Relaxed structures from a DFT study of Mn on Ir's site at the 1/2⟨110⟩ 60° dislocation in Ir (Fm-3m)

They can include metastable forms and reference structures, such as a clean host or a free molecule. Learned potentials proposed many of the starting structures, and made any amorphous part.

The defect in the dipole's cell (Ir629Mn, net moment 1.8 μB), relaxed in PBEsol with the first 420 atoms held:
630
Lattice="41.2196 0 -0.6772 1.2199 26.5685 0.7014 0 0 8.1259" pbc="T T T"
Ir 24.336 1.26 -0.314
Ir 35.643 3.057 -0.193
Ir 30.854 3.17 -0.224
Ir 26.027 3.374 -0.24
Ir 32.51 5.323 -0.163
Ir 27.737 5.492 -0.171
Ir 22.82 5.698 -0.175
Ir 40.429 3.069 -0.131
Ir 37.247 5.254 -0.142
Ir 34.148 7.5 -0.118
Ir 38.822 7.468 -0.115
Ir 29.502 7.641 -0.119
Ir 24.94 7.872 -0.109
Ir 20.484 8.04 -0.073
Ir 26.536 10.019 -0.053
Ir 16.011 7.983 0.024
Ir 21.998 10.23 -0.01
Ir 23.564 12.403 0.025
Ir 17.475 10.246 0.074
Ir 19.005 12.484 0.07
Ir 15.953 14.682 0.139
Ir 20.551 14.695 0.09
Ir 22.118 16.889 0.12
Ir 12.946 10.178 0.213
Ir 14.444 12.432 0.158
Ir 11.351 14.57 0.23
Ir 23.715 19.074 0.159
Ir 11.497 7.925 0.259
Ir 9.859 12.287 0.304
Ir 23.893 25.694 0.313
Ir 8.376 9.992 0.387
Ir 5.27 12.09 0.448
Ir 6.76 14.384 0.36
Ir 2.274 7.549 0.544
Ir 6.922 7.704 0.468
Ir 3.773 9.811 0.503
Ir 2.463 0.949 0.604
Ir 3.997 3.19 0.607
Ir 0.762 5.301 0.563
Ir 5.506 5.436 0.586
Ir 7.292 1.122 0.678
Ir 8.803 3.365 0.669
Ir 10.305 5.602 0.677
Ir 12.145 1.304 0.775
Ir 17.028 1.386 0.948
Ir 13.699 3.519 0.879
Ir 21.9 1.357 1.022
Ir 18.641 3.585 1.041
Ir 26.766 1.15 1.052
Ir 33.252 3.097 1.143
Ir 28.447 3.265 1.122
Ir 23.597 3.489 1.104
Ir 15.245 5.711 1.092
Ir 38.034 3.048 1.187
Ir 34.88 5.274 1.2
Ir 39.614 5.263 1.228
Ir 30.131 5.398 1.186
Ir 25.317 5.599 1.183
Ir 20.22 5.746 1.175
Ir 36.484 7.469 1.239
Ir 41.159 7.496 1.235
Ir 31.819 7.558 1.235
Ir 27.206 7.746 1.238
Ir 18.258 8.008 1.315
Ir 22.705 7.995 1.259
Ir 24.265 10.141 1.319
Ir 19.733 10.259 1.379
Ir 25.842 12.299 1.363
Ir 21.284 12.469 1.398
Ir 22.851 14.649 1.43
Ir 5.482 23.209 1.39
Ir 6.988 25.452 1.382
Ir 13.752 7.978 1.495
Ir 15.216 10.219 1.49
Ir 16.726 12.467 1.462
Ir 13.652 14.636 1.533
Ir 18.251 14.704 1.465
Ir 15.171 16.891 1.512
Ir 19.802 16.921 1.481
Ir 12.038 19.034 1.535
Ir 16.707 19.131 1.51
Ir 21.382 19.122 1.511
Ir 8.789 21.141 1.481
Ir 13.537 21.285 1.504
Ir 18.272 21.353 1.531
Ir 10.291 23.387 1.456
Ir 15.081 23.522 1.514
Ir 11.82 25.629 1.454
Ir 12.154 12.372 1.579
Ir 9.054 14.484 1.645
Ir 10.546 16.768 1.584
Ir 7.398 18.868 1.626
Ir 23.007 21.306 1.554
Ir 24.653 23.467 1.613
Ir 19.867 23.557 1.579
Ir 16.652 25.742 1.564
Ir 21.483 25.749 1.647
Ir 9.222 7.81 1.74
Ir 10.664 10.097 1.656
Ir 7.565 12.187 1.735
Ir 5.95 16.577 1.71
Ir 26.309 25.604 1.682
Ir 6.079 9.893 1.807
Ir 4.466 14.286 1.794
Ir 0.049 0.886 1.904
Ir 1.602 3.119 1.934
Ir 3.131 5.362 1.928
Ir 4.603 7.618 1.871
Ir 1.461 9.747 1.895
Ir 2.972 12.011 1.86
Ir 4.875 1.031 1.997
Ir 6.399 3.274 1.99
Ir 7.892 5.521 1.958
Ir 9.719 1.218 2.072
Ir 11.224 3.461 2.081
Ir 14.583 1.353 2.225
Ir 19.468 1.397 2.347
Ir 16.165 3.555 2.34
Ir 12.782 5.647 2.277
Ir 24.336 1.26 2.395
Ir 21.138 3.581 2.435
Ir 35.643 3.057 2.515
Ir 30.854 3.17 2.485
Ir 26.027 3.374 2.469
Ir 32.51 5.323 2.546
Ir 27.737 5.492 2.538
Ir 17.706 5.741 2.507
Ir 22.82 5.698 2.534
Ir 40.429 3.069 2.577
Ir 37.247 5.254 2.567
Ir 34.148 7.5 2.59
Ir 38.822 7.468 2.594
Ir 29.502 7.641 2.589
Ir 24.94 7.872 2.6
Ir 20.484 8.04 2.636
Ir 16.011 7.983 2.732
Ir 26.536 10.019 2.656
Ir 21.998 10.23 2.698
Ir 23.564 12.403 2.733
Ir 4.559 25.355 2.693
Ir 17.475 10.246 2.783
Ir 19.005 12.484 2.778
Ir 15.953 14.682 2.848
Ir 20.551 14.695 2.799
Ir 17.486 16.921 2.847
Ir 22.118 16.889 2.828
Ir 6.395 21.055 2.807
Ir 11.166 21.22 2.848
Ir 7.888 23.301 2.78
Ir 12.688 23.464 2.837
Ir 9.407 25.544 2.772
Ir 12.946 10.178 2.922
Ir 14.444 12.432 2.867
Ir 11.351 14.57 2.938
Ir 12.857 16.839 2.896
Ir 9.711 18.96 2.923
Ir 14.371 19.093 2.871
Ir 19.045 19.142 2.863
Ir 23.715 19.074 2.867
Ir 15.905 21.333 2.87
Ir 20.639 21.343 2.898
Ir 17.475 23.554 2.904
Ir 14.233 25.7 2.857
Ir 11.497 7.925 2.968
Ir 9.859 12.287 3.013
Ir 8.244 16.68 2.993
Ir 22.258 23.529 2.953
Ir 23.893 25.694 3.022
Ir 19.07 25.762 2.969
Ir 8.376 9.992 3.096
Ir 6.76 14.384 3.069
Ir 5.106 18.754 3.079
Ir 6.922 7.704 3.177
Ir 3.773 9.811 3.212
Ir 5.27 12.09 3.156
Ir 2.463 0.949 3.312
Ir 3.997 3.19 3.316
Ir 0.762 5.301 3.272
Ir 5.506 5.436 3.295
Ir 2.274 7.549 3.253
Ir 7.292 1.122 3.386
Ir 8.803 3.365 3.377
Ir 10.305 5.602 3.386
Ir 12.145 1.304 3.484
Ir 13.699 3.519 3.587
Ir 17.028 1.386 3.657
Ir 21.9 1.357 3.731
Ir 18.641 3.585 3.749
Ir 26.766 1.15 3.761
Ir 28.447 3.265 3.831
Ir 23.597 3.489 3.813
Ir 15.245 5.711 3.801
Ir 38.034 3.048 3.895
Ir 33.252 3.097 3.852
Ir 34.88 5.274 3.908
Ir 39.614 5.263 3.937
Ir 30.131 5.398 3.894
Ir 25.317 5.599 3.892
Ir 20.22 5.746 3.883
Ir 36.484 7.469 3.947
Ir 41.159 7.496 3.944
Ir 31.819 7.558 3.943
Ir 27.206 7.746 3.947
Ir 18.258 8.008 4.023
Ir 22.705 7.995 3.968
Ir 24.265 10.141 4.028
Ir 19.733 10.259 4.088
Ir 25.842 12.299 4.071
Ir 21.284 12.469 4.106
Ir 22.851 14.649 4.139
Ir 5.482 23.209 4.098
Ir 6.988 25.452 4.091
Ir 13.752 7.978 4.203
Ir 15.216 10.219 4.199
Ir 16.726 12.467 4.17
Ir 13.652 14.636 4.241
Ir 18.251 14.704 4.174
Ir 15.171 16.891 4.221
Ir 19.802 16.921 4.19
Ir 12.038 19.034 4.244
Ir 16.707 19.132 4.218
Ir 21.382 19.122 4.219
Ir 8.789 21.141 4.19
Ir 13.537 21.285 4.213
Ir 18.272 21.353 4.239
Ir 10.291 23.387 4.164
Ir 15.081 23.522 4.222
Ir 11.82 25.629 4.163
Ir 12.154 12.372 4.288
Ir 10.546 16.768 4.292
Ir 7.398 18.868 4.335
Ir 23.007 21.306 4.263
Ir 24.653 23.467 4.322
Ir 19.867 23.557 4.287
Ir 16.652 25.742 4.273
Ir 9.222 7.81 4.449
Ir 10.664 10.097 4.365
Ir 7.565 12.187 4.444
Ir 9.054 14.484 4.353
Ir 5.95 16.577 4.419
Ir 26.309 25.604 4.39
Ir 21.483 25.749 4.355
Ir 6.079 9.893 4.516
Ir 4.466 14.286 4.503
Ir 0.049 0.886 4.613
Ir 1.602 3.119 4.642
Ir 3.131 5.362 4.637
Ir 4.603 7.618 4.579
Ir 1.461 9.747 4.604
Ir 2.972 12.011 4.569
Ir 4.875 1.031 4.705
Ir 6.399 3.274 4.699
Ir 7.892 5.521 4.667
Ir 9.719 1.218 4.78
Ir 11.224 3.461 4.79
Ir 14.583 1.353 4.933
Ir 16.165 3.555 5.048
Ir 12.782 5.647 4.985
Ir 24.336 1.26 5.103
Ir 19.468 1.397 5.056
Ir 21.138 3.581 5.144
Ir 35.643 3.057 5.224
Ir 30.854 3.17 5.194
Ir 26.027 3.374 5.178
Ir 27.737 5.492 5.246
Ir 17.706 5.741 5.216
Ir 22.82 5.698 5.243
Ir 40.429 3.069 5.286
Ir 32.51 5.323 5.254
Ir 37.247 5.254 5.275
Ir 34.148 7.5 5.299
Ir 38.822 7.468 5.302
Ir 29.502 7.641 5.298
Ir 24.94 7.872 5.308
Ir 20.484 8.04 5.344
Ir 16.011 7.983 5.441
Ir 26.536 10.019 5.365
Ir 21.998 10.23 5.407
Ir 23.564 12.403 5.442
Ir 4.559 25.355 5.402
Ir 17.475 10.246 5.492
Ir 19.005 12.484 5.487
Ir 20.551 14.695 5.508
Ir 22.118 16.889 5.537
Ir 6.395 21.055 5.516
Ir 7.888 23.301 5.489
Ir 12.688 23.464 5.546
Ir 9.407 25.544 5.481
Ir 12.946 10.178 5.63
Ir 14.444 12.432 5.576
Ir 11.351 14.57 5.647
Ir 15.953 14.682 5.556
Ir 12.857 16.839 5.605
Ir 17.486 16.921 5.556
Ir 9.711 18.96 5.631
Ir 14.371 19.093 5.58
Ir 19.045 19.142 5.572
Ir 23.715 19.074 5.576
Ir 11.166 21.22 5.557
Ir 15.905 21.333 5.579
Ir 20.639 21.343 5.607
Ir 17.475 23.554 5.613
Ir 14.233 25.7 5.565
Ir 11.497 7.925 5.676
Ir 9.859 12.287 5.722
Ir 8.244 16.68 5.702
Ir 22.258 23.529 5.662
Ir 23.893 25.694 5.73
Ir 19.07 25.762 5.678
Ir 8.376 9.992 5.804
Ir 6.76 14.384 5.778
Ir 5.106 18.754 5.788
Ir 6.922 7.704 5.885
Ir 3.773 9.811 5.921
Ir 5.27 12.09 5.865
Ir 2.463 0.949 6.021
Ir 3.997 3.19 6.024
Ir 0.762 5.301 5.981
Ir 5.506 5.436 6.003
Ir 2.274 7.549 5.961
Ir 7.292 1.122 6.095
Ir 8.803 3.365 6.086
Ir 10.305 5.602 6.094
Ir 12.145 1.304 6.192
Ir 13.699 3.519 6.296
Ir 17.028 1.386 6.366
Ir 21.9 1.357 6.439
Ir 26.766 1.15 6.47
Ir 28.447 3.265 6.539
Ir 23.597 3.489 6.521
Ir 18.641 3.585 6.458
Ir 15.245 5.711 6.509
Ir 38.034 3.048 6.604
Ir 33.252 3.097 6.561
Ir 34.88 5.274 6.617
Ir 39.614 5.263 6.645
Ir 30.131 5.398 6.603
Ir 25.317 5.599 6.6
Ir 20.22 5.746 6.592
Ir 36.484 7.469 6.656
Ir 41.159 7.496 6.652
Ir 31.819 7.558 6.652
Ir 27.206 7.746 6.655
Ir 18.258 8.008 6.732
Ir 22.705 7.995 6.677
Ir 24.265 10.141 6.737
Ir 19.733 10.259 6.796
Ir 25.842 12.299 6.78
Ir 21.284 12.469 6.815
Ir 22.851 14.649 6.848
Ir 5.482 23.209 6.807
Ir 6.988 25.452 6.799
Ir 13.752 7.978 6.912
Ir 15.216 10.219 6.908
Ir 16.726 12.467 6.879
Ir 18.251 14.704 6.882
Ir 15.171 16.891 6.929
Ir 19.802 16.921 6.899
Ir 16.707 19.132 6.927
Ir 21.382 19.122 6.928
Ir 8.789 21.141 6.899
Ir 13.537 21.285 6.922
Ir 18.272 21.353 6.948
Ir 10.291 23.387 6.873
Ir 15.081 23.522 6.931
Ir 11.82 25.629 6.871
Ir 12.154 12.372 6.997
Ir 13.652 14.636 6.95
Ir 10.546 16.768 7.001
Ir 7.398 18.868 7.043
Ir 12.038 19.034 6.952
Ir 23.007 21.306 6.971
Ir 24.653 23.467 7.03
Ir 19.867 23.557 6.996
Ir 16.652 25.742 6.982
Ir 10.664 10.097 7.074
Ir 9.054 14.484 7.062
Ir 5.95 16.577 7.128
Ir 26.309 25.604 7.099
Ir 21.483 25.749 7.064
Ir 9.222 7.81 7.158
Ir 6.079 9.893 7.224
Ir 7.565 12.187 7.153
Ir 4.466 14.286 7.211
Ir 0.049 0.886 7.322
Ir 3.131 5.362 7.346
Ir 4.603 7.618 7.288
Ir 1.461 9.747 7.313
Ir 2.972 12.011 7.277
Ir 4.875 1.031 7.414
Ir 1.602 3.119 7.351
Ir 6.399 3.274 7.407
Ir 7.892 5.521 7.376
Ir 9.719 1.218 7.489
Ir 11.224 3.461 7.498
Ir 14.583 1.353 7.642
Ir 12.782 5.647 7.694
Ir 19.468 1.397 7.765
Ir 16.165 3.555 7.757
Ir 21.138 3.581 7.852
Ir 17.706 5.741 7.925
Ir 4.559 25.355 8.11
Ir 6.395 21.055 8.225
Ir 7.888 23.301 8.198
Ir 9.407 25.544 8.19
Ir 12.857 16.839 8.313
Ir 17.486 16.921 8.265
Ir 9.711 18.96 8.34
Ir 14.371 19.093 8.289
Ir 19.045 19.142 8.28
Ir 11.166 21.22 8.266
Ir 15.905 21.333 8.287
Ir 20.639 21.343 8.316
Ir 12.688 23.464 8.254
Ir 17.475 23.554 8.321
Ir 14.233 25.7 8.274
Ir 8.244 16.68 8.411
Ir 22.258 23.529 8.371
Ir 19.07 25.762 8.387
Ir 5.106 18.754 8.497
Ir 34.02 0.871 -0.261
Ir 29.192 1.039 -0.292
Ir 38.847 0.853 -0.191
Ir 35.734 9.694 -0.085
Ir 40.365 9.704 -0.111
Ir 31.113 9.81 -0.073
Ir 37.292 11.902 -0.063
Ir 38.819 14.139 -0.053
Ir 40.332 16.383 -0.075
Ir 41.797 18.628 -0.054
Ir 32.693 11.982 -0.034
Ir 28.119 12.184 -0.007
Ir 34.266 14.158 0.003
Ir 29.71 14.354 0.036
Ir 35.812 16.369 0.039
Ir 25.146 14.571 0.064
Ir 31.295 16.517 0.083
Ir 26.73 16.741 0.108
Ir 37.252 18.611 0.132
Ir 32.912 18.649 0.163
Ir 28.347 18.902 0.159
Ir 35.22 20.813 0.232
Ir 30.181 21.047 0.211
Ir 25.384 21.24 0.206
Ir 40.238 20.882 0.268
Ir 36.82 23.008 0.339
Ir 31.904 23.153 0.286
Ir 27.057 23.379 0.269
Ir 28.734 25.496 0.338
Ir 3.661 16.478 0.444
Ir 38.461 25.211 0.428
Ir 33.599 25.272 0.368
Ir 2.17 14.212 0.515
Ir 41.781 23.073 0.467
Ir 0.67 11.954 0.553
Ir 36.431 0.846 1.12
Ir 31.611 0.939 1.076
Ir 33.42 9.737 1.276
Ir 38.051 9.682 1.259
Ir 28.819 9.907 1.289
Ir 34.991 11.927 1.308
Ir 39.589 11.917 1.265
Ir 30.402 12.078 1.334
Ir 36.543 14.127 1.333
Ir 41.101 14.163 1.254
Ir 38.07 16.366 1.334
Ir 3.973 20.984 1.347
Ir 2.132 25.278 1.273
Ir 31.984 14.233 1.374
Ir 27.432 14.468 1.405
Ir 33.565 16.405 1.412
Ir 39.53 18.625 1.398
Ir 29.02 16.634 1.451
Ir 24.428 16.828 1.468
Mn 35.077 18.566 1.48
Ir 30.635 18.788 1.505
Ir 26.039 19.001 1.513
Ir 32.656 20.93 1.567
Ir 37.776 20.866 1.588
Ir 27.773 21.152 1.564
Ir 29.474 23.273 1.63
Ir 34.354 23.032 1.663
Ir 39.322 23.042 1.741
Ir 36.028 25.216 1.746
Ir 31.162 25.383 1.704
Ir 40.911 25.242 1.847
Ir 1.381 16.411 1.885
Ir 2.835 18.654 1.852
Ir 34.02 0.872 2.448
Ir 29.192 1.039 2.416
Ir 1.48 20.937 2.427
Ir 38.848 0.854 2.518
Ir 35.734 9.694 2.623
Ir 40.366 9.704 2.598
Ir 31.114 9.81 2.636
Ir 37.291 11.902 2.642
Ir 40.331 16.384 2.633
Ir 41.797 18.627 2.649
Ir 32.692 11.981 2.677
Ir 28.119 12.183 2.701
Ir 38.819 14.14 2.654
Ir 34.266 14.161 2.709
Ir 29.71 14.354 2.745
Ir 35.807 16.379 2.722
Ir 3.048 23.115 2.668
Ir 25.146 14.571 2.773
Ir 31.294 16.514 2.789
Ir 26.73 16.741 2.816
Ir 32.905 18.639 2.822
Ir 37.258 18.598 2.775
Ir 28.347 18.902 2.863
Ir 35.253 20.839 2.918
Ir 30.182 21.047 2.918
Ir 25.383 21.24 2.915
Ir 40.241 20.883 2.979
Ir 36.835 23.015 3.047
Ir 31.905 23.152 2.992
Ir 27.057 23.379 2.978
Ir 28.733 25.497 3.047
Ir 38.465 25.214 3.135
Ir 33.598 25.273 3.074
Ir 2.17 14.212 3.224
Ir 3.662 16.478 3.154
Ir 41.781 23.073 3.176
Ir 0.67 11.954 3.262
Ir 36.431 0.845 3.829
Ir 31.612 0.937 3.785
Ir 33.42 9.737 3.984
Ir 38.05 9.685 3.969
Ir 28.818 9.905 3.998
Ir 34.991 11.923 4.016
Ir 39.589 11.918 3.973
Ir 30.4 12.073 4.043
Ir 36.544 14.124 4.04
Ir 41.101 14.163 3.961
Ir 38.07 16.369 4.043
Ir 2.132 25.278 3.981
Ir 31.986 14.239 4.081
Ir 27.432 14.467 4.114
Ir 33.557 16.402 4.121
Ir 39.533 18.623 4.1
Ir 3.972 20.984 4.056
Ir 29.017 16.633 4.159
Ir 24.429 16.828 4.177
Ir 35.079 18.557 4.187
Ir 30.63 18.786 4.21
Ir 26.043 19.001 4.223
Ir 32.638 20.93 4.274
Ir 37.772 20.858 4.294
Ir 27.773 21.151 4.273
Ir 29.472 23.273 4.339
Ir 34.346 23.04 4.371
Ir 39.316 23.042 4.449
Ir 31.162 25.383 4.412
Ir 36.029 25.216 4.454
Ir 1.38 16.412 4.594
Ir 2.832 18.654 4.563
Ir 40.909 25.24 4.556
Ir 29.191 1.038 5.125
Ir 1.476 20.936 5.134
Ir 34.02 0.872 5.157
Ir 38.848 0.854 5.227
Ir 35.734 9.693 5.332
Ir 40.366 9.704 5.306
Ir 31.113 9.809 5.344
Ir 40.332 16.382 5.34
Ir 37.29 11.909 5.352
Ir 32.692 11.982 5.385
Ir 28.118 12.183 5.41
Ir 38.821 14.141 5.362
Ir 34.265 14.155 5.419
Ir 35.822 16.347 5.445
Ir 41.788 18.629 5.363
Ir 3.046 23.114 5.376
Ir 29.71 14.352 5.454
Ir 25.146 14.571 5.481
Ir 31.29 16.513 5.499
Ir 26.73 16.742 5.525
Ir 37.297 18.586 5.51
Ir 32.865 18.647 5.556
Ir 28.356 18.903 5.574
Ir 35.232 20.858 5.638
Ir 30.184 21.048 5.627
Ir 25.384 21.24 5.624
Ir 40.234 20.884 5.688
Ir 31.902 23.154 5.702
Ir 27.057 23.379 5.686
Ir 36.833 23.014 5.758
Ir 38.463 25.214 5.845
Ir 33.6 25.269 5.784
Ir 28.733 25.497 5.755
Ir 2.17 14.212 5.933
Ir 3.661 16.477 5.862
Ir 41.782 23.072 5.886
Ir 0.669 11.954 5.97
Ir 36.431 0.845 6.537
Ir 31.611 0.938 6.493
Ir 33.42 9.736 6.693
Ir 38.05 9.686 6.676
Ir 28.818 9.905 6.706
Ir 34.991 11.922 6.725
Ir 39.589 11.918 6.682
Ir 36.544 14.12 6.748
Ir 41.1 14.163 6.671
Ir 2.132 25.277 6.69
Ir 30.4 12.072 6.75
Ir 31.985 14.239 6.794
Ir 27.432 14.467 6.822
Ir 33.557 16.402 6.833
Ir 38.074 16.364 6.755
Ir 39.534 18.624 6.82
Ir 3.974 20.984 6.765
Ir 29.017 16.634 6.87
Ir 24.429 16.828 6.886
Ir 35.082 18.549 6.883
Ir 30.632 18.788 6.928
Ir 26.043 19 6.929
Ir 32.633 20.93 6.98
Ir 37.772 20.855 7.001
Ir 27.775 21.151 6.981
Ir 29.474 23.273 7.048
Ir 34.349 23.036 7.08
Ir 31.163 25.382 7.121
Ir 39.314 23.041 7.157
Ir 36.028 25.214 7.163
Ir 1.38 16.412 7.302
Ir 2.832 18.654 7.267
Ir 40.908 25.24 7.264
Ir 1.483 20.937 7.844
Ir 3.047 23.115 8.085
